Relaxed structures from a DFT study of these cases:
- an O vacancy with added F near the interface of amorphous SiO2 on amorphous InGaZnO4 (model 2)
- an O vacancy near the interface of amorphous SiO2 on amorphous InGaZnO4 (model 2)

They can include metastable forms and reference structures, such as a clean host or a free molecule. Learned potentials proposed many of the starting structures, and made any amorphous part.

A periodic cell (FGa20In20O149Si35Zn20, charge +1), relaxed in r2SCAN:
245
Lattice="11 0 0 0 11 0 0 0 26.7144" pbc="T T T"
In 10.991 9.043 0.037
In 8.416 5.816 0.081
Zn 9.038 1.173 0.242
O 7.008 1.472 0.167
O 3.521 9.052 0.153
O 7.257 3.972 0.532
Zn 10.751 3.526 0.577
O 6.708 6.92 0.731
O 6.793 9.496 0.893
Zn 5.897 0.186 0.954
O 9.745 10.551 0.996
Ga 2.545 10.512 1.101
Zn 2.658 7.562 1.229
O 9.721 7.805 1.246
Zn 2.39 2.522 1.698
O 3.954 6.239 1.663
O 4.232 0.067 1.776
O 9.586 2.434 1.824
O 1.434 9.171 1.812
O 1.06 4.065 1.972
O 9.097 5.333 2.08
O 1.629 0.84 2.164
In 8.488 9.228 2.241
Zn 10.717 6.582 2.31
Zn 10.576 0.696 2.449
In 7.892 3.45 2.563
In 5.716 6.662 2.568
O 3.557 3.31 2.942
O 1.486 6.827 2.953
In 2.833 5.218 3.132
O 6.618 2.006 3.353
O 7.467 7.652 3.429
Ga 4.57 10.273 3.438
O 6.759 5.075 3.625
Ga 1.639 8.601 3.632
O 8.937 10.794 3.551
In 0.013 3.554 3.68
O 3.551 8.76 3.684
Ga 8.492 5.997 3.805
O 6.365 10.195 3.757
Zn 4.83 2.386 4
Zn 1.912 0.82 4.263
O 0.155 1.623 4.264
Ga 7.368 0.672 4.414
O 9.153 4.083 4.39
O 4.447 6.248 4.388
O 10.054 6.806 4.361
O 3.853 0.624 4.481
O 0.904 10.008 4.631
O 1.545 4.589 5.01
Zn 6.919 8.7 5.087
Zn 10.083 0.084 5.153
Ga 5.742 5.152 5.312
Ga 3.742 7.709 5.421
O 1.82 7.801 5.513
O 4.587 3.632 5.589
O 8.625 1.34 5.651
In 0.328 6.287 5.905
O 5.038 9.009 5.958
Ga 2.776 3.598 6.093
O 6.716 6.761 6.077
O 6.163 0.953 6.213
O 8.292 9.571 6.173
O 2.341 1.795 6.281
In 9.018 3.238 6.397
O 7.048 4.245 6.408
In 4.295 0.046 6.485
Ga 1.064 9.469 6.48
O 10.972 10.981 6.938
O 9.578 5.317 6.99
O 4.072 6.631 6.981
Zn 6.13 2.685 7.187
Zn 7.836 0.357 7.29
Ga 7.796 5.839 7.276
O 2.678 9.856 7.257
Ga 0.855 1.509 7.394
Zn 5.631 7.75 7.436
O 10.828 3.029 7.516
O 10.862 8.376 7.555
Ga 9.03 8.826 7.651
O 2.82 4.068 7.874
O 1.224 6.152 7.851
O 8.008 2.22 8.147
Ga 3.032 5.909 8.275
Zn 10.983 4.706 8.44
O 8.249 7.354 8.434
O 4.423 0.531 8.567
Zn 3.314 2.463 8.853
O 5.364 3.02 8.94
O 8.267 10.068 8.867
O 7.162 5.233 8.997
O 1.658 1.388 9.065
O 5.376 8.597 9.066
In 3.543 9.614 9.128
Ga 0.593 7.572 9.181
O 2.49 7.676 9.593
Ga 5.653 4.615 9.782
O 4.152 5.698 9.793
O 10.526 6.144 9.776
Ga 8.557 2.506 9.858
Ga 8.675 5.946 9.875
O 9.954 1.336 10.152
Zn 9.653 10.443 10.183
In 5.329 1.26 10.315
In 6.949 8.815 10.35
Ga 0.678 1.826 10.502
O 0.021 8.998 10.474
O 9.036 4.151 10.589
O 3.663 2.454 10.846
F 0.873 3.631 10.933
O 3.299 10.438 10.997
O 7.27 1.921 11.111
Ga 3.666 7.024 11.138
O 7.989 7.009 11.227
O 5.91 10.506 11.324
O 5.703 4.528 11.719
O 8.51 9.671 11.666
O 5.338 7.77 11.843
In 1.464 9.922 11.751
Ga 3.737 3.897 11.877
Zn 10.348 4.664 11.943
O 0.901 0.994 12.096
O 3.113 5.611 12.287
O 2.728 8.179 12.349
In 9.616 8.03 12.379
In 7.371 0.244 12.623
Zn 7.06 3.289 12.567
O 10.79 6.367 12.643
In 4.341 9.635 12.724
In 6.686 6.324 12.795
Zn 1.415 7.057 13.248
O 0.333 8.997 13.438
O 6.097 1.939 13.54
O 2.99 3.337 13.478
O 8.094 4.67 13.489
O 10.419 3.503 13.64
O 8.915 0.716 13.817
In 1.127 2.171 13.752
O 2.46 10.475 13.784
O 8.153 7.491 13.898
O 5.652 10.536 14.118
In 3.401 5.14 14.398
O 5.296 6.212 14.438
Si 1.169 9.903 14.547
Si 9.204 4.083 14.588
Si 5.584 1.04 14.792
O 0.163 0.118 14.958
Si 9.521 0.004 15.104
O 2.094 6.568 15.141
O 4.117 1.454 15.323
O 8.984 9.489 15.259
O 8.346 3.017 15.444
Si 8.17 8.112 15.398
O 1.653 2.596 15.632
O 4.037 8.222 15.62
O 9.82 5.084 15.725
Si 5.321 7.237 15.735
O 6.602 8.182 15.827
O 1.497 9.027 15.858
O 6.595 1.175 16.062
Si 3.147 2.44 16.141
Si 2.53 7.824 16.117
O 3.904 3.988 16.198
O 9.174 0.754 16.485
Si 7.999 1.854 16.509
O 8.872 7.285 16.574
O 5.118 6.22 16.98
Si 9.392 5.855 17.099
Si 4.667 4.749 17.478
O 3.07 1.977 17.664
O 2.592 7.528 17.682
O 5.92 3.877 17.909
O 8.226 5.066 17.892
O 7.995 2.425 18.015
O 10.56 6.15 18.176
O 0.691 0.802 18.414
Si 7.415 3.831 18.541
O 3.624 4.855 18.674
Si 1.953 1.792 18.804
O 1.346 3.212 19.271
Si 2.573 7.931 19.256
O 9.829 9.782 19.262
O 2.994 9.465 19.508
Si 10.814 0.058 19.575
Si 10.841 6.557 19.734
O 1.105 7.556 19.785
O 2.848 1.104 19.967
O 7.398 3.88 20.147
O 3.62 7.039 20.084
Si 3.785 5.446 20.188
O 9.892 1.143 20.37
O 9.656 7.43 20.431
O 0.119 5.173 20.545
Si 2.53 10.632 20.548
Si 9.255 8.993 20.609
O 0.933 10.513 20.628
Si 1.235 3.998 20.684
O 5.259 5.223 20.727
O 7.663 9.054 20.966
O 2.647 4.713 21.058
Si 6.501 4.447 21.38
Si 9.361 0.592 21.81
O 0.953 2.859 21.794
O 9.791 9.98 21.841
O 7.738 0.545 21.9
O 3.158 10.546 22.004
O 5.883 3.236 22.249
Si 7.202 10.019 22.22
O 7.333 5.486 22.26
O 5.61 9.884 22.31
O 10.012 1.511 22.965
Si 4.379 10.63 23.034
Si 0.437 2.259 23.194
O 4.886 1.109 23.422
O 9.619 5 23.393
O 8.815 7.419 23.359
Si 8.261 5.894 23.518
Si 5.322 2.64 23.622
O 7.806 9.736 23.708
O 1.37 1.213 24.03
O 3.968 3.384 24.182
O 0.46 3.48 24.239
O 0.945 6.01 24.272
Si 8.856 8.685 24.369
O 3.862 9.925 24.382
Si 10.776 4.904 24.49
O 6.478 2.839 24.754
O 3.213 7.352 24.811
O 10.291 9.207 24.823
O 7.562 5.649 24.924
Si 2.053 6.376 25.393
O 5.574 8.338 25.443
Si 3.991 8.667 25.374
Si 1.212 1.265 25.655
Si 3.473 3.531 25.713
O 8.155 8.197 25.78
O 2.746 4.959 25.918
O 10.237 4.927 26.042
O 10.796 1.834 26.206
O 2.398 2.354 26.245
O 1.529 10.805 26.266
Si 6.384 2.929 26.373
Si 6.732 8.265 26.535
O 1.293 7.152 26.594
O 4.773 3.189 26.668

A periodic cell (FGa20In20O149Si35Zn20, charge +1), relaxed in r2SCAN:
245
Lattice="11 0 0 0 11 0 0 0 26.7144" pbc="T T T"
O 3.433 9.149 0.01
In 10.967 9.066 0.03
In 8.373 5.893 0.103
Zn 9.006 1.209 0.247
O 6.987 1.521 0.16
O 7.212 4.028 0.54
Zn 10.688 3.581 0.586
O 6.598 6.976 0.69
Zn 5.87 0.251 0.948
O 6.745 9.547 0.895
O 9.721 10.579 0.99
Ga 2.507 10.561 1.076
Zn 2.643 7.637 1.177
O 9.686 7.83 1.224
Zn 2.309 2.576 1.713
O 3.899 6.329 1.679
O 4.204 0.063 1.755
O 9.541 2.472 1.826
O 1.466 9.187 1.815
O 0.99 4.111 1.982
O 9.034 5.387 2.094
O 1.591 0.872 2.155
In 8.452 9.261 2.227
Zn 10.655 6.628 2.35
Zn 10.529 0.731 2.454
In 7.846 3.496 2.561
In 5.668 6.72 2.577
O 3.533 3.39 2.872
O 1.424 6.867 2.996
In 2.789 5.283 3.148
O 6.576 2.012 3.306
O 7.418 7.706 3.4
Ga 4.531 10.325 3.432
O 8.882 10.84 3.534
O 6.692 5.098 3.6
In 10.954 3.589 3.695
Ga 1.651 8.625 3.654
Ga 8.409 6.043 3.846
O 3.548 8.819 3.789
O 6.301 10.224 3.843
Zn 4.796 2.451 3.931
Zn 1.859 0.833 4.261
O 0.11 1.648 4.254
O 3.811 0.694 4.449
Ga 7.327 0.714 4.415
O 9.09 4.132 4.397
O 4.384 6.302 4.422
O 9.984 6.861 4.359
O 0.84 10.025 4.608
O 1.498 4.61 4.997
Zn 6.867 8.707 5.125
Zn 10.012 0.129 5.158
Ga 5.703 5.181 5.308
O 4.545 3.664 5.502
Ga 3.744 7.743 5.534
O 8.573 1.42 5.64
O 1.804 7.847 5.564
In 0.269 6.333 5.886
O 6.739 6.74 5.938
Ga 2.755 3.607 6.038
O 5.037 9.042 6.149
O 8.246 9.693 6.143
O 6.119 1.039 6.258
O 2.3 1.812 6.28
In 8.959 3.312 6.416
In 4.261 0.137 6.452
O 6.967 4.271 6.476
Ga 0.985 9.5 6.455
O 10.913 0.017 6.94
O 9.501 5.395 6.976
O 4.126 6.663 7.086
O 2.598 10.002 7.19
Zn 7.81 0.425 7.291
Zn 6.114 2.726 7.306
Ga 7.727 5.892 7.308
Ga 0.814 1.537 7.405
O 10.806 3.073 7.468
O 10.724 8.381 7.505
Zn 5.685 7.79 7.591
Ga 8.893 8.875 7.627
O 2.938 4.048 7.804
O 1.225 6.164 7.779
O 8.004 2.24 8.196
Ga 3.013 5.853 8.298
O 7.703 7.598 8.272
Zn 0.009 4.712 8.427
O 4.414 0.611 8.588
Zn 3.321 2.453 8.837
O 8.225 10.102 8.916
O 1.619 1.43 9.089
O 5.387 3.058 9.084
O 7.241 5.2 9.06
Ga 0.535 7.545 9.083
In 3.425 9.77 9.053
O 5.091 8.444 9.39
O 2.405 7.836 9.469
O 10.35 6.189 9.568
Ga 8.556 2.438 9.919
O 4.184 5.736 9.857
Ga 5.699 4.641 9.957
F 1.706 4.809 9.993
O 9.94 1.258 10.149
Ga 8.691 5.693 10.091
Zn 9.659 10.373 10.235
In 5.278 1.329 10.422
In 6.979 8.806 10.36
O 10.948 8.853 10.476
Ga 0.668 1.626 10.611
O 9.174 4.005 10.731
Ga 4.027 7.373 10.738
O 3.592 2.524 10.913
O 3.321 10.406 11.014
O 7.275 1.928 11.208
O 8.103 6.995 11.234
O 5.936 10.563 11.331
Ga 2.582 3.923 11.363
In 1.551 9.581 11.657
O 8.531 9.619 11.717
O 0.933 3.094 11.773
O 6.066 4.707 11.764
O 5.559 7.857 11.926
O 0.737 0.482 12.054
Zn 10.454 4.428 12.168
O 2.929 7.959 12.184
In 9.736 7.943 12.335
In 7.457 0.226 12.629
O 2.888 5.22 12.56
O 10.88 6.229 12.557
Zn 7.043 3.303 12.679
In 4.444 9.612 12.724
In 6.833 6.351 12.855
Zn 1.618 6.75 13.067
O 0.482 8.813 13.424
In 0.808 1.861 13.605
O 6.209 1.897 13.724
O 8.155 4.638 13.655
O 9.055 0.623 13.837
O 2.635 10.278 13.794
O 10.359 3.314 13.937
O 8.34 7.462 13.951
O 5.821 10.438 14.13
In 3.609 4.989 14.391
O 2.494 2.879 14.483
O 5.39 6.184 14.458
Si 1.313 9.73 14.507
Si 9.16 4.011 14.79
O 0.326 0.018 14.918
Si 5.77 0.878 14.906
O 2.273 6.432 15.122
Si 9.652 10.928 15.136
O 9.129 9.432 15.403
O 4.309 1.219 15.543
Si 8.287 8.055 15.456
O 8.226 3.005 15.638
Si 3.29 2.408 15.816
Si 5.428 7.174 15.778
O 4.132 8.139 15.761
O 6.7 8.138 15.819
O 9.867 4.982 15.895
O 1.572 8.89 15.854
O 4.165 3.844 16.131
Si 2.604 7.679 16.13
O 6.782 0.915 16.182
O 9.39 0.788 16.468
Si 8.102 1.742 16.628
O 8.883 7.196 16.671
O 2.291 2.123 17.009
O 5.316 6.097 16.997
Si 9.436 5.795 17.235
Si 4.85 4.628 17.464
O 2.565 7.382 17.701
O 6.048 3.725 17.973
O 8.325 4.96 18.062
O 8.113 2.271 18.152
O 0.461 0.766 18.276
O 10.618 6.142 18.274
Si 1.727 1.772 18.481
O 3.705 4.71 18.569
Si 7.529 3.689 18.657
O 1.265 3.139 19.199
O 2.888 1.007 19.323
Si 2.615 7.836 19.258
O 9.836 9.705 19.297
Si 10.772 0.023 19.546
O 3.08 9.364 19.478
Si 10.905 6.525 19.832
O 1.166 7.529 19.879
O 3.668 6.901 20.029
Si 3.843 5.309 20.091
O 7.479 3.733 20.261
Si 2.623 10.705 20.276
O 9.881 1.11 20.361
O 9.722 7.386 20.541
O 1.032 10.599 20.488
Si 1.263 3.895 20.639
O 0.191 5.117 20.601
O 5.325 5.097 20.61
Si 9.294 8.947 20.672
O 2.719 4.545 20.946
O 7.702 9.012 21.002
Si 6.508 4.362 21.407
O 3.316 10.927 21.701
Si 9.367 0.577 21.809
O 1.002 2.757 21.751
O 7.745 0.521 21.864
O 9.855 9.979 21.852
O 5.598 9.892 22.234
Si 7.191 10.011 22.207
O 5.817 3.18 22.257
O 7.262 5.447 22.298
O 9.996 1.525 22.946
Si 4.359 10.677 22.904
Si 0.431 2.254 23.172
O 9.574 5.026 23.385
O 8.734 7.431 23.359
O 4.925 1.055 23.532
Si 8.206 5.898 23.535
Si 5.292 2.617 23.659
O 7.785 9.765 23.7
O 1.341 1.221 24.04
O 3.684 9.824 24.093
O 3.919 3.345 24.187
O 0.439 3.511 24.168
O 0.915 6.025 24.261
Si 8.806 8.693 24.375
Si 10.741 4.922 24.473
O 6.456 2.898 24.76
O 3.218 7.319 24.793
O 10.251 9.187 24.818
O 7.523 5.672 24.95
Si 3.921 8.715 25.25
Si 2.029 6.382 25.381
O 5.527 8.503 25.385
Si 1.149 1.302 25.661
Si 3.432 3.53 25.718
O 8.085 8.236 25.782
O 2.708 4.96 25.912
O 10.192 4.951 26.02
O 10.736 1.896 26.183
O 2.348 2.367 26.254
O 1.435 10.839 26.276
Si 6.356 2.979 26.379
Si 6.649 8.333 26.515
O 1.276 7.182 26.571
O 4.739 3.201 26.666

A periodic cell (FGa20In20O149Si35Zn20, charge +1), relaxed in HSE06:
245
Lattice="11 0 0 0 11 0 0 0 26.7144" pbc="T T T"
In 10.973 9.082 0.035
O 6.947 1.474 0.131
In 8.318 5.794 0.056
Zn 8.988 1.201 0.215
O 7.191 3.973 0.532
Zn 10.668 3.572 0.589
O 6.618 6.934 0.683
Zn 5.847 0.165 0.881
O 6.772 9.498 0.889
O 9.724 10.593 0.978
Ga 2.512 10.577 1.075
Zn 2.668 7.654 1.16
O 9.745 7.889 1.274
Zn 2.297 2.614 1.71
O 3.934 6.366 1.701
O 4.211 0.039 1.758
O 9.496 2.455 1.777
O 1.496 9.197 1.812
O 0.954 4.118 1.989
O 9.018 5.394 2.046
O 1.607 0.893 2.146
In 8.485 9.269 2.226
Zn 10.69 6.613 2.316
Zn 10.527 0.766 2.429
In 7.86 3.493 2.566
In 5.704 6.729 2.582
O 3.513 3.423 2.882
O 1.457 6.876 2.992
In 2.835 5.324 3.166
O 6.583 2.05 3.339
O 7.436 7.716 3.401
Ga 4.533 10.345 3.45
O 8.881 10.845 3.529
O 6.717 5.118 3.604
In 0.001 3.618 3.74
Ga 1.664 8.635 3.651
Ga 8.437 6.049 3.799
O 3.549 8.844 3.815
Zn 4.789 2.477 3.936
O 6.299 10.245 3.86
O 0.112 1.666 4.224
Zn 1.858 0.835 4.253
O 10.018 6.821 4.332
Ga 7.339 0.725 4.396
O 9.112 4.125 4.365
O 4.407 6.332 4.425
O 3.815 0.711 4.465
O 0.849 10.031 4.604
O 1.512 4.636 5.008
Zn 10.019 0.156 5.149
Zn 6.874 8.724 5.133
Ga 5.722 5.203 5.308
O 4.545 3.71 5.491
Ga 3.748 7.766 5.54
O 8.564 1.432 5.634
O 1.801 7.865 5.567
In 0.283 6.353 5.88
O 6.718 6.752 5.968
Ga 2.771 3.637 6.052
O 5.038 9.062 6.159
O 8.252 9.701 6.16
O 6.109 1.057 6.296
O 2.293 1.853 6.279
In 8.951 3.325 6.394
In 4.272 0.146 6.466
O 6.983 4.281 6.476
Ga 0.994 9.523 6.455
O 10.933 0.045 6.922
O 9.501 5.412 6.947
O 4.102 6.698 7.091
O 2.606 10.024 7.197
Zn 7.806 0.433 7.287
Zn 6.142 2.742 7.335
Ga 7.736 5.905 7.311
Ga 0.813 1.57 7.398
O 10.788 3.092 7.438
O 10.73 8.418 7.524
Zn 5.68 7.797 7.596
Ga 8.893 8.882 7.641
O 2.953 4.078 7.812
O 1.214 6.176 7.776
O 8.02 2.247 8.205
Ga 3.004 5.883 8.306
O 7.712 7.602 8.274
Zn 10.985 4.735 8.399
O 4.394 0.626 8.608
Zn 3.31 2.477 8.853
O 8.219 10.096 8.932
O 1.589 1.486 9.092
O 5.395 3.074 9.104
O 7.238 5.218 9.062
Ga 0.527 7.557 9.086
In 3.423 9.778 9.054
O 5.09 8.468 9.395
O 2.402 7.84 9.453
O 10.332 6.204 9.554
Ga 8.551 2.442 9.932
O 4.195 5.766 9.854
Ga 5.698 4.664 9.962
F 1.721 4.816 10.017
Ga 8.682 5.707 10.098
O 9.927 1.26 10.184
Zn 9.645 10.371 10.252
In 5.278 1.349 10.42
In 6.965 8.825 10.372
O 10.947 8.857 10.495
Ga 0.655 1.631 10.625
O 9.164 4.017 10.73
Ga 4.019 7.394 10.732
O 3.601 2.539 10.923
O 3.295 10.38 11.013
O 7.268 1.933 11.216
O 8.089 7.004 11.243
O 5.918 10.586 11.332
Ga 2.57 3.915 11.388
In 1.536 9.579 11.676
O 8.507 9.617 11.726
O 0.924 3.093 11.789
O 6.073 4.728 11.768
O 5.545 7.876 11.927
O 0.751 0.492 12.067
Zn 10.434 4.426 12.185
O 2.913 7.953 12.173
In 9.717 7.945 12.345
In 7.436 0.229 12.632
O 2.878 5.195 12.599
O 10.86 6.238 12.551
Zn 7.024 3.31 12.689
In 4.427 9.62 12.711
In 6.815 6.368 12.857
Zn 1.606 6.739 13.059
O 0.467 8.811 13.432
In 0.801 1.86 13.616
O 6.21 1.885 13.73
O 8.143 4.629 13.683
O 2.62 10.259 13.793
O 9.02 0.574 13.858
O 10.335 3.288 13.937
O 8.317 7.466 13.955
O 5.791 10.437 14.12
In 3.603 5.012 14.421
O 2.469 2.865 14.501
O 5.382 6.199 14.467
Si 1.299 9.724 14.511
Si 9.147 3.985 14.801
O 0.31 0.009 14.918
Si 5.758 0.869 14.904
O 2.272 6.447 15.129
Si 9.639 10.898 15.15
O 9.143 9.398 15.432
O 4.305 1.229 15.54
Si 8.282 8.036 15.468
O 8.222 2.974 15.648
Si 3.28 2.407 15.82
Si 5.426 7.176 15.793
O 4.132 8.139 15.785
O 6.7 8.132 15.844
O 9.87 4.942 15.906
O 1.572 8.896 15.861
O 4.146 3.849 16.133
Si 2.602 7.687 16.137
O 6.767 0.889 16.179
O 9.373 0.756 16.48
Si 8.086 1.71 16.631
O 8.874 7.152 16.662
O 2.3 2.116 17.024
O 5.311 6.087 16.997
Si 9.433 5.761 17.237
Si 4.844 4.622 17.465
O 2.556 7.374 17.701
O 6.04 3.714 17.959
O 8.325 4.926 18.06
O 8.085 2.239 18.152
O 0.47 0.761 18.281
O 10.607 6.121 18.276
Si 1.736 1.762 18.49
Si 7.516 3.664 18.648
O 3.709 4.709 18.576
O 1.28 3.128 19.21
O 2.896 0.993 19.325
Si 2.612 7.827 19.255
O 9.847 9.698 19.291
Si 10.781 0.013 19.546
O 3.079 9.352 19.464
Si 10.906 6.513 19.827
O 1.165 7.515 19.871
O 3.664 6.898 20.03
Si 3.844 5.309 20.095
O 7.46 3.711 20.247
Si 2.63 10.688 20.268
O 9.889 1.096 20.358
O 9.73 7.382 20.533
O 1.04 10.587 20.482
Si 1.27 3.892 20.641
O 0.198 5.11 20.595
O 5.325 5.102 20.611
Si 9.306 8.94 20.661
O 2.722 4.545 20.948
O 7.717 9.005 20.992
Si 6.509 4.359 21.393
O 3.328 10.892 21.688
Si 9.381 0.564 21.804
O 1.007 2.761 21.755
O 9.867 9.968 21.841
O 7.764 0.506 21.871
O 5.622 9.886 22.221
Si 7.214 9.995 22.203
O 5.821 3.19 22.256
O 7.286 5.446 22.257
O 10.008 1.514 22.937
Si 4.378 10.663 22.884
Si 0.435 2.252 23.169
O 9.579 5.016 23.377
O 8.75 7.412 23.352
O 4.922 1.052 23.497
Si 8.212 5.884 23.507
Si 5.286 2.61 23.643
O 7.801 9.737 23.695
O 1.343 1.223 24.038
O 3.725 9.81 24.079
O 3.915 3.333 24.172
O 0.435 3.506 24.164
O 0.914 6.017 24.266
Si 8.82 8.666 24.374
Si 10.74 4.916 24.468
O 6.441 2.872 24.753
O 3.221 7.319 24.775
O 10.255 9.167 24.828
O 7.5 5.644 24.901
Si 3.939 8.704 25.239
Si 2.037 6.384 25.37
O 5.54 8.469 25.396
Si 1.147 1.31 25.655
Si 3.427 3.528 25.698
O 8.103 8.187 25.773
O 2.728 4.966 25.892
O 10.175 4.943 26.006
O 10.734 1.895 26.167
O 2.336 2.384 26.242
O 1.442 10.853 26.276
Si 6.33 2.933 26.369
Si 6.673 8.288 26.509
O 4.722 3.183 26.65
O 1.298 7.183 26.563
O 3.447 9.163 26.699

A periodic cell (Ga20In20O150Si35Zn20), relaxed in r2SCAN:
245
Lattice="11 0 0 0 11 0 0 0 26.7144" pbc="T T T"
O 3.403 9.149 0.026
O 7.011 1.539 0.145
In 8.35 5.94 0.12
In 10.99 9.067 0.055
Zn 9.003 1.18 0.232
O 7.185 4.06 0.529
Zn 10.634 3.587 0.578
O 6.603 7.065 0.728
O 6.778 9.644 0.96
O 9.738 10.567 1.01
Ga 2.53 10.574 1.089
Zn 2.639 7.636 1.209
O 9.686 7.805 1.22
Zn 6.025 0.43 1.331
Zn 2.251 2.595 1.684
O 3.912 6.326 1.689
O 4.227 0.039 1.789
O 9.505 2.457 1.8
O 1.459 9.205 1.823
O 0.939 4.118 1.971
O 9.015 5.368 2.084
O 1.596 0.879 2.153
Zn 10.659 6.579 2.335
In 8.469 9.224 2.26
Zn 10.526 0.731 2.443
In 7.813 3.467 2.537
In 5.661 6.724 2.608
O 3.535 3.395 2.776
O 1.435 6.863 2.942
O 6.531 1.856 3.138
In 2.791 5.275 3.155
O 7.421 7.669 3.438
Ga 4.484 10.261 3.453
O 8.835 10.822 3.548
O 6.667 5.058 3.585
In 10.927 3.597 3.701
Ga 1.622 8.604 3.665
Zn 4.751 2.383 3.827
Ga 8.408 5.997 3.848
O 3.516 8.761 3.803
O 6.256 10.178 3.88
O 0.065 1.64 4.205
Zn 1.826 0.818 4.272
O 10.003 6.802 4.328
O 3.793 0.661 4.449
Ga 7.28 0.675 4.449
O 9.039 4.096 4.38
O 4.345 6.269 4.461
O 0.805 10.022 4.597
O 1.487 4.587 4.96
Zn 9.984 0.15 5.144
Zn 6.812 8.66 5.17
Ga 5.678 5.12 5.292
O 4.53 3.598 5.366
O 1.742 7.836 5.545
O 8.544 1.449 5.624
Ga 3.673 7.679 5.606
Ga 2.755 3.546 5.946
In 0.202 6.312 5.943
O 6.654 6.704 5.952
O 6.112 1.022 6.236
O 2.211 1.782 6.188
O 4.985 8.993 6.175
O 8.193 9.686 6.155
In 4.261 0.092 6.441
Ga 0.942 9.5 6.449
In 8.949 3.335 6.452
O 6.912 4.232 6.488
O 10.867 0.026 6.924
O 9.421 5.415 6.915
O 4.002 6.655 7.19
O 2.565 10.003 7.172
Zn 7.817 0.42 7.293
Ga 7.671 5.885 7.311
Ga 0.779 1.544 7.385
Zn 6.109 2.685 7.358
O 10.813 3.112 7.488
O 10.672 8.384 7.49
Zn 5.586 7.735 7.648
Ga 8.84 8.86 7.64
O 3.081 3.94 7.683
O 1.229 6.202 7.751
O 8.006 2.222 8.204
O 7.626 7.598 8.273
Ga 2.952 5.655 8.396
O 4.418 0.636 8.563
Zn 0.234 4.622 8.634
Zn 3.302 2.433 8.852
O 8.193 10.098 8.926
O 1.611 1.373 9.051
O 5.412 3.052 9.14
O 7.26 5.166 9.059
Ga 0.509 7.534 9.057
In 3.386 9.837 9.056
O 5.043 8.503 9.415
O 10.33 6.181 9.519
O 2.264 8.061 9.631
O 1.82 4.835 9.801
Ga 8.551 2.43 9.936
O 4.289 5.807 9.856
Ga 5.728 4.644 9.992
O 9.94 1.25 10.131
Ga 8.706 5.674 10.077
Zn 9.618 10.38 10.26
In 6.957 8.815 10.37
In 5.237 1.342 10.468
O 10.826 8.822 10.479
Ga 0.679 1.589 10.59
O 9.179 3.993 10.742
Ga 4.056 7.407 10.755
O 3.55 2.509 10.92
O 3.313 10.446 11.037
O 7.283 1.923 11.237
Ga 2.526 3.982 11.219
O 8.108 6.981 11.217
O 5.918 10.583 11.348
In 1.55 9.482 11.528
O 0.921 3.067 11.738
O 8.493 9.616 11.741
O 6.091 4.694 11.801
O 5.594 7.883 11.94
O 0.75 0.42 12.012
Zn 10.471 4.405 12.177
O 2.98 7.956 12.227
In 9.745 7.933 12.3
O 2.872 5.182 12.535
In 7.443 0.222 12.646
O 10.887 6.213 12.553
Zn 7.086 3.296 12.705
In 4.425 9.646 12.738
In 6.857 6.354 12.846
Zn 1.639 6.713 13.037
O 0.523 8.81 13.36
In 0.886 1.825 13.547
O 8.222 4.616 13.662
O 6.195 1.931 13.766
O 2.666 10.33 13.829
O 9.032 0.629 13.858
O 8.367 7.445 13.94
O 10.429 3.278 13.96
O 5.832 10.456 14.146
In 3.643 4.946 14.333
O 2.539 2.848 14.476
O 5.416 6.159 14.45
Si 1.331 9.725 14.456
Si 9.226 3.986 14.794
Si 5.785 0.889 14.933
O 0.33 10.998 14.888
O 2.311 6.386 15.11
Si 9.665 10.92 15.13
Si 8.303 8.044 15.439
O 9.145 9.42 15.394
O 4.335 1.206 15.608
O 8.284 2.996 15.658
O 4.146 8.126 15.735
Si 3.314 2.405 15.824
Si 5.442 7.162 15.755
O 6.714 8.128 15.797
O 1.571 8.85 15.792
O 9.918 4.972 15.902
O 4.188 3.844 16.123
Si 2.615 7.656 16.088
O 6.81 0.917 16.201
O 9.415 0.759 16.483
Si 8.139 1.731 16.639
O 8.891 7.182 16.659
O 2.304 2.154 17.02
O 5.337 6.101 16.992
Si 9.461 5.791 17.226
Si 4.872 4.629 17.448
O 2.57 7.391 17.67
O 6.072 3.731 17.967
O 8.357 4.954 18.061
O 8.137 2.267 18.164
O 0.48 0.785 18.278
O 10.629 6.161 18.276
Si 1.744 1.794 18.485
O 3.732 4.709 18.562
Si 7.551 3.69 18.654
O 1.277 3.157 19.211
Si 2.627 7.851 19.221
O 2.901 1.027 19.331
O 9.843 9.727 19.3
O 3.091 9.381 19.445
Si 10.788 0.041 19.544
Si 10.922 6.549 19.829
O 1.183 7.553 19.862
O 3.681 6.919 19.995
Si 3.864 5.327 20.074
O 7.491 3.752 20.26
Si 2.638 10.71 20.265
O 9.904 1.134 20.358
O 1.047 10.603 20.481
Si 1.282 3.922 20.644
O 0.213 5.146 20.604
O 5.345 5.134 20.606
O 9.746 7.412 20.551
Si 9.311 8.97 20.68
O 2.741 4.57 20.939
O 7.719 9.029 21.017
Si 6.523 4.388 21.404
O 3.334 10.906 21.691
O 7.754 0.544 21.843
Si 9.376 0.604 21.802
O 1.016 2.793 21.764
O 9.872 10.009 21.853
O 5.819 3.208 22.247
Si 7.209 10.036 22.216
O 7.276 5.468 22.304
O 5.618 9.897 22.255
O 9.993 1.56 22.938
Si 4.368 10.683 22.909
Si 0.43 2.285 23.178
O 9.587 5.088 23.392
O 8.709 7.479 23.378
O 4.925 1.077 23.502
Si 8.206 5.938 23.548
Si 5.296 2.635 23.648
O 7.819 9.828 23.707
O 1.335 1.242 24.036
O 3.687 9.844 24.102
O 3.921 3.359 24.177
O 0.422 3.536 24.177
O 0.942 6.039 24.267
Si 8.806 8.736 24.404
Si 10.746 4.959 24.486
O 6.466 2.912 24.741
O 3.25 7.338 24.804
O 10.265 9.194 24.84
O 7.521 5.71 24.959
Si 3.928 8.747 25.276
Si 2.058 6.399 25.387
O 5.536 8.588 25.433
Si 1.148 1.311 25.66
Si 3.441 3.538 25.714
O 8.074 8.312 25.809
O 2.736 4.976 25.91
O 10.182 4.985 26.024
O 10.727 1.895 26.173
O 2.337 2.391 26.239
O 1.452 10.858 26.279
Si 6.367 2.982 26.364
O 4.747 3.187 26.646
O 1.291 7.188 26.572
Si 6.652 8.442 26.575
